Relaxed crystal structures

La2WO5 (P4/nmm), relaxed in r2SCAN:
{"group": "P4/nmm", "origin": 2, "cell": {"a": 3.932, "c": 15.308}, "sites": [["La", "2c", 0.25, 0.25, 0.0837], ["La", "2c", 0.25, 0.25, 0.4157], ["W", "2c", 0.25, 0.25, 0.728], ["O", "2a", 0.75, 0.25, 0], ["O", "2b", 0.75, 0.25, 0.5], ["O", "2c", 0.25, 0.25, 0.8501], ["O", "4f", 0.75, 0.25, 0.2842]]}

La2WO5 (I4/m), relaxed in r2SCAN:
{"group": "I4/m", "cell": {"a": 8.919, "c": 6.154}, "sites": [["La", "8h", 0.3889, 0.1774, 0], ["W", "4e", 0, 0, 0.201], ["O", "16i", 0.188, 0.0935, 0.2691], ["O", "4d", 0, 0.5, 0.25]]}

La2WO5 (P4/m), relaxed in r2SCAN:
{"group": "P4/m", "cell": {"a": 12.624, "c": 6.126}, "sites": [["La", "4j", 0.2743, 0.887, 0], ["La", "4j", 0.7671, 0.4074, 0], ["La", "4k", 0.8002, 0.889, 0.5], ["La", "4k", 0.2932, 0.391, 0.5], ["W", "2g", 0, 0, 0.1865], ["W", "2h", 0.5, 0.5, 0.1901], ["W", "4i", 0.5, 0, 0.2808], ["O", "8l", 0.1483, 0.9581, 0.2652], ["O", "8l", 0.6447, 0.4563, 0.2761], ["O", "4k", 0.6117, 0.96, 0.5], ["O", "4j", 0.5964, 0.9643, 0], ["O", "8l", 0.5512, 0.1381, 0.2458], ["O", "8l", 0.2555, 0.2441, 0.2454]]}

La2WO5 (P42/m), relaxed in r2SCAN:
{"group": "P4_2/m", "cell": {"a": 9.153, "c": 5.835}, "sites": [["La", "4j", 0.3882, 0.6847, 0], ["La", "4j", 0.8257, 0.8971, 0], ["W", "4i", 0, 0.5, 0.2077], ["O", "4j", 0.1503, 0.59, 0], ["O", "4j", 0.131, 0.5694, 0.5], ["O", "8k", 0.8913, 0.6861, 0.2466], ["O", "2e", 0, 0, 0.25], ["O", "2f", 0.5, 0.5, 0.25]]}

La2WO5 (Cm), relaxed in r2SCAN:
{"group": "Cm", "cell": {"a": 14.192, "b": 7.845, "c": 8.05, "beta": 122.21}, "sites": [["La", "2a", 0, 0, 0], ["La", "2a", 0.4822, 0, 0.4989], ["La", "4b", 0.2258, 0.2616, 0.9736], ["La", "4b", 0.2331, 0.2414, 0.455], ["W", "2a", 0.0831, 0, 0.5735], ["W", "2a", 0.5014, 0, 0.0059], ["W", "2a", 0.8951, 0, 0.3817], ["O", "2a", 0.1089, 0, 0.3566], ["O", "2a", 0.1272, 0, 0.8551], ["O", "2a", 0.3423, 0, 0.5532], ["O", "2a", 0.5635, 0, 0.2704], ["O", "2a", 0.5763, 0, 0.866], ["O", "2a", 0.8522, 0, 0.0885], ["O", "2a", 0.8518, 0, 0.5804], ["O", "4b", 0.1161, 0.2478, 0.1083], ["O", "4b", 0.1261, 0.2497, 0.6179], ["O", "4b", 0.3601, 0.2523, 0.3264], ["O", "4b", 0.4001, 0.17, 0.9245]]}

La2WO5 (P2/m), relaxed in r2SCAN:
{"group": "P2/m", "cell": {"a": 8.866, "b": 6.12, "c": 9.014, "beta": 90.8}, "sites": [["La", "2m", 0.3815, 0, 0.1661], ["La", "2m", 0.1702, 0, 0.6346], ["La", "2n", 0.9121, 0.5, 0.6895], ["La", "2n", 0.3168, 0.5, 0.8998], ["W", "2i", 0, 0.1882, 0], ["W", "2l", 0.5, 0.2811, 0.5], ["O", "4o", 0.1909, 0.2699, 0.1054], ["O", "4o", 0.8976, 0.2708, 0.1872], ["O", "2n", 0.6526, 0.5, 0.5738], ["O", "2m", 0.6344, 0, 0.5616], ["O", "4o", 0.4108, 0.2461, 0.6849], ["O", "2j", 0.5, 0.2461, 0], ["O", "2k", 0, 0.2456, 0.5]]}

La2WO5 (Pmmm), relaxed in r2SCAN:
{"group": "Pmmm", "cell": {"a": 7.806, "b": 7.881, "c": 11.925}, "sites": [["La", "1a", 0, 0, 0], ["La", "1c", 0, 0, 0.5], ["La", "1e", 0, 0.5, 0], ["La", "1h", 0.5, 0.5, 0.5], ["La", "8A", 0.246, 0.2498, 0.2424], ["W", "1b", 0.5, 0, 0], ["W", "1f", 0.5, 0.5, 0], ["W", "2r", 0, 0.5, 0.4049], ["W", "2s", 0.5, 0, 0.4039], ["O", "2o", 0.5, 0.2498, 0], ["O", "4u", 0, 0.2498, 0.1197], ["O", "4u", 0, 0.255, 0.3636], ["O", "4v", 0.5, 0.2434, 0.3587], ["O", "4w", 0.253, 0, 0.3603], ["O", "4w", 0.3215, 0, 0.111], ["O", "4x", 0.2451, 0.5, 0.3605], ["O", "4x", 0.3214, 0.5, 0.111]]}

La6TaWReO15 (Pmmm), no spin, relaxed in r2SCAN:
{"group": "Pmmm", "cell": {"a": 7.738, "b": 7.957, "c": 11.837}, "sites": [["La", "1a", 0, 0, 0], ["La", "1c", 0, 0, 0.5], ["La", "1e", 0, 0.5, 0], ["La", "1h", 0.5, 0.5, 0.5], ["La", "8A", 0.2467, 0.2522, 0.2356], ["Ta", "1b", 0.5, 0, 0], ["Ta", "1f", 0.5, 0.5, 0], ["W", "2r", 0, 0.5, 0.404], ["Re", "2s", 0.5, 0, 0.4055], ["O", "2o", 0.5, 0.2502, 0], ["O", "4u", 0, 0.25, 0.1198], ["O", "4u", 0, 0.2557, 0.3626], ["O", "4v", 0.5, 0.2342, 0.3664], ["O", "4w", 0.2594, 0, 0.3672], ["O", "4w", 0.3106, 0, 0.1166], ["O", "4x", 0.2486, 0.5, 0.3609], ["O", "4x", 0.3093, 0.5, 0.1156]]}

La2WO5 (C2/m), relaxed in r2SCAN:
{"group": "C2/m", "cell": {"a": 12.814, "b": 6.084, "c": 12.561, "beta": 91.53}, "sites": [["La", "4i", 0.2829, 0, 0.8993], ["La", "4i", 0.1142, 0, 0.2708], ["La", "4i", 0.1044, 0.5, 0.8041], ["La", "4i", 0.2752, 0.5, 0.395], ["W", "4g", 0, 0.1876, 0], ["W", "4h", 0, 0.2801, 0.5], ["O", "8j", 0.1441, 0.2631, 0.9545], ["O", "8j", 0.048, 0.2674, 0.1484], ["O", "4i", 0.0355, 0.5, 0.6139], ["O", "4i", 0.0328, 0, 0.5991], ["O", "8j", 0.8625, 0.2451, 0.5434], ["O", "8j", 0.2581, 0.2501, 0.255]]}

La2WO5 (P-1), relaxed in r2SCAN:
{"group": "P-1", "cell": {"a": 9.072, "b": 6.134, "c": 9.007, "alpha": 89.38, "beta": 81.69, "gamma": 86.77}, "sites": [["La", "2i", 0.344, -0.0193, 0.1605], ["La", "2i", 0.2209, -0.0407, 0.6239], ["La", "2i", 0.9204, 0.518, 0.7122], ["La", "2i", 0.3457, 0.4939, 0.8838], ["W", "2i", -0.0011, 0.1862, -0.0114], ["W", "2i", 0.6373, 0.5544, 0.5206], ["O", "2i", 0.1841, 0.2613, 0.0638], ["O", "2i", 0.1922, 0.721, 0.085], ["O", "2i", 0.8859, 0.2897, 0.1833], ["O", "2i", 0.9175, 0.7744, 0.2236], ["O", "2i", 0.425, 0.6897, 0.609], ["O", "2i", 0.7434, 0.8128, 0.6036], ["O", "2i", 0.8456, 0.4125, 0.4769], ["O", "2i", 0.6267, 0.4092, 0.7032], ["O", "2i", 0.6306, 0.7419, 0.3513], ["O", "2i", 0.4991, 0.242, 0.0227]]}

La2ReO5 (I4/m), no spin, relaxed in r2SCAN:
{"group": "I4/m", "cell": {"a": 8.942, "c": 6.032}, "sites": [["La", "8h", 0.394, 0.1819, 0], ["Re", "4e", 0, 0, 0.186], ["O", "16i", 0.1865, 0.0948, 0.258], ["O", "4d", 0, 0.5, 0.25]]}

La2ReO5 (P4/m), no spin, relaxed in r2SCAN:
{"group": "P4/m", "cell": {"a": 12.788, "c": 5.891}, "sites": [["La", "4j", 0.2876, 0.8809, 0], ["La", "4j", 0.7795, 0.4092, 0], ["La", "4k", 0.7988, 0.8909, 0.5], ["La", "4k", 0.2898, 0.391, 0.5], ["Re", "2g", 0, 0, 0.1859], ["Re", "2h", 0.5, 0.5, 0.1885], ["Re", "4i", 0.5, 0, 0.2921], ["O", "8l", 0.1437, 0.9564, 0.255], ["O", "8l", 0.6401, 0.4574, 0.2623], ["O", "4k", 0.6157, 0.9614, 0.5], ["O", "4j", 0.5946, 0.968, 0], ["O", "8l", 0.552, 0.145, 0.2514], ["O", "8l", 0.2573, 0.2426, 0.2486]]}
